Relaxed structures: La2Rh3Zn

In La2Rh3Zn, every La atom was replaced by Ca, Sr or Y. Each began in the structure of La2Rh3Zn, and the atoms and the lattice relaxed within its symmetry.

Sr2Rh3Zn (R-3m), relaxed in r2SCAN+SOC:
{"group": "R-3m", "cell": {"a": 5.581, "c": 12.735}, "sites": [["Rh", "9d", 0, 0.5, 0.5], ["Sr", "6c", 0, 0, 0.3749], ["Zn", "3a", 0, 0, 0]]}

Y2Rh3Zn (R-3m), relaxed in PBEsol:
{"group": "R-3m", "cell": {"a": 5.467, "c": 11.955}, "sites": [["Rh", "9d", 0, 0.5, 0.5], ["Y", "6c", 0, 0, 0.371], ["Zn", "3a", 0, 0, 0]]}

Y2Rh3Zn (R-3m), relaxed in r2SCAN+SOC:
{"group": "R-3m", "cell": {"a": 5.531, "c": 11.958}, "sites": [["Rh", "9d", 0, 0.5, 0.5], ["Y", "6c", 0, 0, 0.3699], ["Zn", "3a", 0, 0, 0]]}

Sr2Rh3Zn (R-3m), held on the lattice of La2Rh3Zn, relaxed in r2SCAN:
{"group": "R-3m", "cell": {"a": 5.734, "c": 11.957}, "sites": [["Rh", "9d", 0, 0.5, 0.5], ["Sr", "6c", 0, 0, 0.3724], ["Zn", "3a", 0, 0, 0]]}

Sr2Rh3Zn (R-3m), held on the lattice of La2Rh3Zn, relaxed in PBEsol:
{"group": "R-3m", "cell": {"a": 5.632, "c": 11.982}, "sites": [["Rh", "9d", 0, 0.5, 0.5], ["Sr", "6c", 0, 0, 0.3735], ["Zn", "3a", 0, 0, 0]]}

Sr2Rh3Zn (R-3m), held on the lattice of La2Rh3Zn, relaxed in r2SCAN+SOC:
{"group": "R-3m", "cell": {"a": 5.732, "c": 11.963}, "sites": [["Rh", "9d", 0, 0.5, 0.5], ["Sr", "6c", 0, 0, 0.3724], ["Zn", "3a", 0, 0, 0]]}
